Relaxed structures from a DFT study of (3-dimethylaminopropyl)dimethylindium adsorbed on amorphous InGaZnO4 with 6.9 OH per nm²

They can include metastable forms and reference structures, such as a clean host or a free molecule. Learned potentials proposed many of the starting structures, and made any amorphous part.

A slab (C7Ga12H32In13NO55Zn12), relaxed in r2SCAN+rVV10 with the first 49 atoms held:
132
Lattice="10.829 0 0 0.3179 10.7511 0 0 0 33" pbc="T T F"
H 6.159 1.301 5.038
H 9.985 6.903 5
O 6.706 1.677 5.732
H 1.831 8.44 5.737
O 10.09 6.826 5.95
H 6.772 5.285 6.134
O 8.868 9.608 6.05
O 2.513 8.651 6.381
H 3.297 10.146 6.561
Zn 3.717 7.121 6.902
Zn 6.086 3.032 7.03
O 6.423 4.947 6.963
O 2.601 5.678 7.016
In 7.698 0.346 7.124
Zn 0.766 6.134 7.088
Ga 9.493 8.29 7.071
O 3.888 10.652 7.162
O 5.386 7.717 7.442
O 4.489 2.702 8.114
O 0.259 7.92 8.051
O 1.716 3.176 8.243
Zn 1.709 9.127 8.236
Ga 4.83 9.322 8.173
O 7.258 2.042 8.269
In 2.622 1.39 8.402
H 9.552 5.044 8.396
O 10.501 5.272 8.447
O 8.415 7.617 8.45
O 6.345 10.305 8.376
In 3.377 4.463 8.578
In 6.727 6.307 8.645
O 9.246 10.389 8.787
O 0.994 0.127 8.881
O 3.435 8.629 9.243
In 5.629 1.426 9.6
O 8.09 4.944 9.619
O 4.987 5.459 9.582
Ga 10.218 0.599 9.681
O 9.913 2.411 9.734
Zn 8.079 2.971 9.749
In 10.23 7.105 9.838
In 7.68 9.351 9.783
In 0.573 3.853 9.89
O 3.678 0.929 10.12
O 2.184 5.177 10.183
Zn 4.381 7.154 10.381
O 6.287 7.765 10.385
O 6.467 2.804 10.964
Zn 2.419 8.977 10.968
O 0.573 8.543 10.789
O 6.583 0.084 10.992
O 10.425 5.542 11.211
O 1.491 2.352 11.299
Zn 5.704 4.601 11.268
Ga 8.698 4.99 11.429
O 8.781 8.309 11.375
O 9.963 0.348 11.521
Ga 2.904 1.238 11.821
O 3.264 7.349 11.883
Ga 10.272 9.325 12.02
Ga 7.156 7.576 12.145
O 8.921 3.298 12.16
O 7.19 5.729 12.2
In 2.251 5.449 12.264
O 2.987 10.189 12.304
In 6.482 1.273 12.617
In 10.691 2.081 12.639
O 4.233 4.676 12.59
O 4.377 1.715 12.895
Zn 4.061 8.611 13.13
O 5.935 8.588 13.12
O 0.921 4.099 13.577
Ga 4.709 3.339 13.707
O 1.262 6.642 13.746
O 10.905 9.43 13.691
O 1.477 1.311 13.847
Ga 8.336 3.441 13.926
Zn 1.813 10.186 13.946
O 6.542 3.019 13.974
O 8.24 7.923 14.148
H 1.759 7.363 14.183
O 7.141 0.154 14.259
O 9.098 5.021 14.398
O 9.476 2.115 14.512
Ga 6.937 9.192 14.554
Ga 10.963 5.492 14.713
O 2.87 8.699 14.688
Zn 10.095 8.572 15.12
In 1.571 2.825 15.206
O 3.679 3.384 15.268
Ga 8.353 6.448 15.301
Zn 8.443 0.85 15.539
H 3.245 8.786 15.573
H 3.793 4.195 15.778
O 10.113 6.825 15.854
O 1.049 4.653 16.174
O 6.902 6.013 16.246
O 6.405 8.81 16.246
O 9.792 10.106 16.292
H 5.811 2.335 16.515
H 6.464 6.854 16.459
H 5.601 9.246 16.549
H 4.003 10.349 16.543
H 7.601 3.771 16.55
H 0.608 0.978 16.713
O 1.194 1.715 16.936
H 9.237 3.164 16.949
H 0.639 4.733 17.04
H 9.485 9.833 17.16
H 5.86 0.744 17.27
N 7.674 1.795 17.295
C 8.189 3.182 17.254
C 6.175 1.785 17.386
H 2.825 9.299 17.407
C 3.648 10.008 17.522
H 3.92 3.4 17.775
H 4.454 9.517 18.073
H 8.113 3.672 18.228
H 9.355 1.062 18.33
H 7.861 0.102 18.538
In 2.636 1.079 18.549
C 8.273 1.11 18.456
C 4.107 2.722 18.613
C 5.604 2.385 18.674
H 6.159 3.302 18.903
H 8.063 1.649 19.384
H 5.792 1.701 19.508
H 3.853 3.292 19.512
H 0.477 0.007 19.887
C 1.151 0.834 20.124
H 0.559 1.745 20.228
H 1.614 0.62 21.088

A slab (C7Ga12H32In13NO55Zn12), relaxed in r2SCAN+rVV10 with the first 49 atoms held:
132
Lattice="10.829 0 0 0.3179 10.7511 0 0 0 33" pbc="T T F"
H 6.159 1.301 5.038
H 9.985 6.903 5
O 6.706 1.677 5.732
H 1.831 8.44 5.737
O 10.09 6.826 5.95
H 6.772 5.285 6.134
O 8.868 9.608 6.05
O 2.513 8.651 6.381
H 3.297 10.146 6.561
Zn 3.717 7.121 6.902
Zn 6.086 3.032 7.03
O 6.423 4.947 6.963
O 2.601 5.678 7.016
In 7.698 0.346 7.124
Zn 0.766 6.134 7.088
Ga 9.493 8.29 7.071
O 3.888 10.652 7.162
O 5.386 7.717 7.442
O 4.489 2.702 8.114
O 0.259 7.92 8.051
O 1.716 3.176 8.243
Zn 1.709 9.127 8.236
Ga 4.83 9.322 8.173
O 7.258 2.042 8.269
In 2.622 1.39 8.402
H 9.552 5.044 8.396
O 10.501 5.272 8.447
O 8.415 7.617 8.45
O 6.345 10.305 8.376
In 3.377 4.463 8.578
In 6.727 6.307 8.645
O 9.246 10.389 8.787
O 0.994 0.127 8.881
O 3.435 8.629 9.243
In 5.629 1.426 9.6
O 8.09 4.944 9.619
O 4.987 5.459 9.582
Ga 10.218 0.599 9.681
O 9.913 2.411 9.734
Zn 8.079 2.971 9.749
In 10.23 7.105 9.838
In 7.68 9.351 9.783
In 0.573 3.853 9.89
O 3.678 0.929 10.12
O 2.184 5.177 10.183
Zn 4.381 7.154 10.381
O 6.287 7.765 10.385
O 6.467 2.804 10.964
Zn 2.419 8.977 10.968
O 0.553 8.515 10.886
O 6.587 0.075 10.977
O 1.537 2.352 11.111
O 10.397 5.537 11.203
Zn 5.674 4.568 11.282
Ga 8.679 4.98 11.436
O 9.959 0.343 11.525
O 8.749 8.312 11.488
Ga 2.896 1.188 11.869
O 3.32 7.326 11.908
Ga 7.085 7.527 12.059
Ga 10.267 9.34 12.099
O 8.905 3.308 12.205
O 7.177 5.708 12.21
In 2.326 5.429 12.267
O 3.065 10.103 12.324
In 10.746 2.186 12.44
In 6.547 1.261 12.607
O 4.262 4.589 12.633
O 4.454 1.649 12.892
O 6.024 8.422 13.233
Zn 4.099 8.614 13.186
O 1.612 1.322 13.442
O 0.981 4.058 13.508
O 1.29 6.601 13.738
Ga 4.738 3.25 13.767
O 10.732 9.603 13.862
O 6.611 2.945 14.017
Ga 8.408 3.405 14.017
O 7.746 10.749 14.059
H 1.796 7.322 14.181
Zn 1.841 10.294 14.18
O 9.727 2.135 14.447
O 9.126 5.016 14.502
Ga 6.939 9.203 14.638
Zn 9.206 0.335 14.75
Ga 0.221 5.376 14.694
O 2.787 8.65 14.671
H 5.272 6.582 14.895
In 1.506 2.567 15.077
O 8.219 7.973 15.066
O 3.616 3.189 15.27
Zn 10.226 8.474 15.373
H 3.717 6.096 15.579
H 3.162 8.666 15.561
H 3.663 4.034 15.741
C 4.775 6.257 15.815
Ga 8.584 6.299 15.759
O 5.588 9.489 15.85
O 1.422 0.687 16.002
O 10.421 6.692 15.957
H 5.254 5.327 16.133
H 5.467 10.41 16.103
O 0.943 4.284 16.16
O 10.024 10.153 16.412
H 0.644 0.447 16.528
H 0.407 4.315 16.959
O 7.681 5.422 17.026
H 9.383 10.101 17.128
H 2.589 9.366 17.269
In 4.926 7.737 17.448
H 7.193 6.036 17.585
H 2.767 5.144 17.698
H 1.729 7.083 17.826
H 7.593 8.374 17.804
C 3.075 8.776 18.05
H 4.301 4.343 18.083
C 3.456 4.89 18.502
C 6.803 8.144 18.525
C 2.12 7.729 18.621
H 3.343 9.498 18.831
H 1.234 8.187 19.083
H 6.638 9.039 19.131
H 2.934 4.232 19.215
N 3.936 6.103 19.162
H 7.172 7.364 19.195
C 2.805 6.889 19.694
H 5.702 5.175 19.804
C 4.871 5.744 20.225
H 2.094 6.217 20.2
H 3.212 7.564 20.453
H 5.268 6.647 20.686
H 4.386 5.131 21

A slab (C7Ga12H32In13NO55Zn12), relaxed in r2SCAN+rVV10 with the first 49 atoms held:
132
Lattice="10.829 0 0 0.3179 10.7511 0 0 0 33" pbc="T T F"
H 6.159 1.301 5.038
H 9.985 6.903 5
O 6.706 1.677 5.732
H 1.831 8.44 5.737
O 10.09 6.826 5.95
H 6.772 5.285 6.134
O 8.868 9.608 6.05
O 2.513 8.651 6.381
H 3.297 10.146 6.561
Zn 3.717 7.121 6.902
Zn 6.086 3.032 7.03
O 6.423 4.947 6.963
O 2.601 5.678 7.016
In 7.698 0.346 7.124
Zn 0.766 6.134 7.088
Ga 9.493 8.29 7.071
O 3.888 10.652 7.162
O 5.386 7.717 7.442
O 4.489 2.702 8.114
O 0.259 7.92 8.051
O 1.716 3.176 8.243
Zn 1.709 9.127 8.236
Ga 4.83 9.322 8.173
O 7.258 2.042 8.269
In 2.622 1.39 8.402
H 9.552 5.044 8.396
O 10.501 5.272 8.447
O 8.415 7.617 8.45
O 6.345 10.305 8.376
In 3.377 4.463 8.578
In 6.727 6.307 8.645
O 9.246 10.389 8.787
O 0.994 0.127 8.881
O 3.435 8.629 9.243
In 5.629 1.426 9.6
O 8.09 4.944 9.619
O 4.987 5.459 9.582
Ga 10.218 0.599 9.681
O 9.913 2.411 9.734
Zn 8.079 2.971 9.749
In 10.23 7.105 9.838
In 7.68 9.351 9.783
In 0.573 3.853 9.89
O 3.678 0.929 10.12
O 2.184 5.177 10.183
Zn 4.381 7.154 10.381
O 6.287 7.765 10.385
O 6.467 2.804 10.964
Zn 2.419 8.977 10.968
O 0.552 8.515 10.887
O 6.584 0.073 10.977
O 1.536 2.35 11.108
O 10.397 5.538 11.204
Zn 5.675 4.569 11.283
Ga 8.678 4.982 11.436
O 9.957 0.342 11.524
O 8.746 8.313 11.49
Ga 2.896 1.187 11.868
O 3.319 7.326 11.908
Ga 7.081 7.529 12.062
Ga 10.265 9.339 12.099
O 8.903 3.308 12.2
O 7.176 5.71 12.21
In 2.326 5.43 12.268
O 3.064 10.101 12.324
In 10.744 2.186 12.437
In 6.547 1.262 12.606
O 4.265 4.594 12.636
O 4.453 1.649 12.893
O 6.019 8.415 13.244
Zn 4.096 8.611 13.188
O 1.613 1.324 13.437
O 0.982 4.061 13.501
O 1.295 6.602 13.744
Ga 4.738 3.25 13.766
O 10.733 9.602 13.862
O 6.611 2.945 14.015
Ga 8.407 3.406 14.013
O 7.746 10.747 14.055
H 1.799 7.322 14.191
Zn 1.837 10.295 14.177
O 9.723 2.135 14.441
O 9.129 5.018 14.49
Ga 6.944 9.203 14.642
Zn 9.206 0.335 14.748
Ga 0.219 5.375 14.692
O 2.793 8.661 14.681
H 5.187 6.543 15.019
In 1.508 2.57 15.07
O 8.227 7.972 15.053
O 3.612 3.204 15.267
Zn 10.226 8.472 15.373
H 3.169 8.685 15.571
H 3.655 4.059 15.723
H 3.612 6.122 15.709
Ga 8.58 6.298 15.748
C 4.673 6.264 15.944
O 5.634 9.48 15.896
O 1.404 0.694 15.992
O 10.418 6.688 15.96
H 5.487 10.403 16.121
O 0.922 4.272 16.155
H 5.125 5.335 16.303
O 10.018 10.152 16.411
H 0.629 0.456 16.522
H 0.376 4.291 16.948
O 7.642 5.416 16.982
H 9.375 10.101 17.124
H 2.742 9.67 17.241
H 7.135 6.02 17.535
In 4.869 7.798 17.524
H 2.378 5.566 17.775
H 1.568 7.574 17.918
H 7.559 8.294 17.948
C 3.146 9.064 18.055
H 3.763 4.55 18.191
C 3.004 5.221 18.596
C 6.749 8.047 18.641
C 2.063 8.188 18.68
H 3.509 9.786 18.797
H 1.262 8.786 19.137
H 2.379 4.653 19.303
N 3.651 6.352 19.256
H 7.07 7.201 19.253
H 6.619 8.901 19.312
C 2.641 7.296 19.773
H 5.264 5.191 19.916
C 4.517 5.871 20.327
H 1.852 6.74 20.303
H 3.144 7.933 20.508
H 5.033 6.713 20.789
H 3.946 5.335 21.101

A slab (C7Ga12H32In13NO55Zn12), relaxed in r2SCAN+rVV10 with the first 49 atoms held:
132
Lattice="10.829 0 0 0.3179 10.7511 0 0 0 33" pbc="T T F"
H 6.159 1.301 5.038
H 9.985 6.903 5
O 6.706 1.677 5.732
H 1.831 8.44 5.737
O 10.09 6.826 5.95
H 6.772 5.285 6.134
O 8.868 9.608 6.05
O 2.513 8.651 6.381
H 3.297 10.146 6.561
Zn 3.717 7.121 6.902
Zn 6.086 3.032 7.03
O 6.423 4.947 6.963
O 2.601 5.678 7.016
In 7.698 0.346 7.124
Zn 0.766 6.134 7.088
Ga 9.493 8.29 7.071
O 3.888 10.652 7.162
O 5.386 7.717 7.442
O 4.489 2.702 8.114
O 0.259 7.92 8.051
O 1.716 3.176 8.243
Zn 1.709 9.127 8.236
Ga 4.83 9.322 8.173
O 7.258 2.042 8.269
In 2.622 1.39 8.402
H 9.552 5.044 8.396
O 10.501 5.272 8.447
O 8.415 7.617 8.45
O 6.345 10.305 8.376
In 3.377 4.463 8.578
In 6.727 6.307 8.645
O 9.246 10.389 8.787
O 0.994 0.127 8.881
O 3.435 8.629 9.243
In 5.629 1.426 9.6
O 8.09 4.944 9.619
O 4.987 5.459 9.582
Ga 10.218 0.599 9.681
O 9.913 2.411 9.734
Zn 8.079 2.971 9.749
In 10.23 7.105 9.838
In 7.68 9.351 9.783
In 0.573 3.853 9.89
O 3.678 0.929 10.12
O 2.184 5.177 10.183
Zn 4.381 7.154 10.381
O 6.287 7.765 10.385
O 6.467 2.804 10.964
Zn 2.419 8.977 10.968
O 0.561 8.512 10.877
O 6.589 0.076 10.97
O 1.535 2.353 11.111
O 10.396 5.541 11.21
Zn 5.676 4.575 11.285
Ga 8.675 4.982 11.435
O 9.954 0.353 11.522
O 8.762 8.325 11.451
Ga 2.89 1.189 11.859
O 3.302 7.319 11.904
Ga 7.113 7.547 12.089
Ga 10.275 9.346 12.077
O 8.908 3.315 12.217
O 7.182 5.719 12.218
In 2.304 5.424 12.278
O 3.043 10.105 12.329
In 10.753 2.189 12.448
In 6.548 1.252 12.598
O 4.255 4.592 12.636
O 4.46 1.633 12.846
Zn 4.103 8.613 13.147
O 6.008 8.479 13.217
O 1.628 1.342 13.453
O 0.941 4.064 13.507
Ga 4.719 3.223 13.736
O 1.339 6.58 13.83
O 10.809 9.633 13.819
O 6.595 2.933 14.011
Ga 8.398 3.361 14.019
O 7.423 0.026 14.073
Zn 1.895 10.301 14.18
H 1.877 7.266 14.279
O 9.729 2.106 14.451
O 8.373 7.887 14.497
O 9.105 4.916 14.64
Ga 7.043 9.163 14.594
Zn 9.224 0.306 14.74
O 2.911 8.689 14.729
Ga 0.235 5.34 14.77
In 1.488 2.562 15.1
O 3.574 3.149 15.194
Zn 10.31 8.42 15.217
Ga 8.538 6.398 15.583
H 3.346 8.735 15.587
O 1.416 0.661 16.012
H 3.978 3.427 16.032
O 10.363 6.694 15.951
O 0.98 4.266 16.195
O 6.186 9.059 16.197
H 5.872 3.813 16.293
O 9.942 10.025 16.355
H 0.652 0.413 16.55
H 5.967 9.918 16.569
H 6.462 1.531 16.812
O 7.27 6.236 16.86
H 6.751 7.053 16.916
H 4.729 1.497 17.039
H 0.372 4.216 16.952
H 9.252 9.909 17.015
H 9.471 3.405 17.212
C 5.668 3.472 17.309
C 5.654 1.951 17.425
H 4.726 3.916 17.661
H 9.787 5.062 17.835
H 8.286 1.247 17.898
C 9.368 4.079 18.067
In 7.249 4.365 18.553
C 5.803 1.505 18.877
H 9.908 3.662 18.92
H 5.704 0.411 18.977
C 8.184 1.135 18.977
H 8.032 0.069 19.217
H 9.116 1.464 19.434
N 7.075 1.947 19.47
H 4.998 1.959 19.463
H 6.84 6.578 20.11
C 6.732 5.514 20.326
H 5.701 5.336 20.638
C 7.022 1.892 20.928
H 7.391 5.273 21.162
H 6.844 0.869 21.293
H 7.968 2.247 21.34
H 6.224 2.54 21.289

The free adsorbate (C7H18InN), relaxed in r2SCAN+rVV10:
27
C7H18InN
In -2.146 -0.601 0.774
C -1.152 -2.536 0.765
H -1.657 -3.231 1.438
H -0.107 -2.455 1.064
H -1.192 -2.965 -0.239
C -4.269 -0.506 0.344
H -4.664 0.503 0.453
H -4.448 -0.841 -0.679
H -4.818 -1.175 1.008
C -0.922 1.149 1.239
C 0.522 0.958 0.784
C 0.591 0.733 -0.73
N 1.893 0.503 -1.332
C 2.773 1.651 -1.263
C 2.542 -0.702 -0.855
H -1.364 2.035 0.773
H -0.976 1.309 2.32
H 1.133 1.829 1.048
H 0.965 0.1 1.3
H -0.036 -0.138 -0.981
H 0.139 1.595 -1.234
H 3.65 1.472 -1.889
H 3.13 1.875 -0.244
H 2.257 2.533 -1.645
H 2.893 -0.634 0.189
H 3.41 -0.916 -1.481
H 1.851 -1.544 -0.927
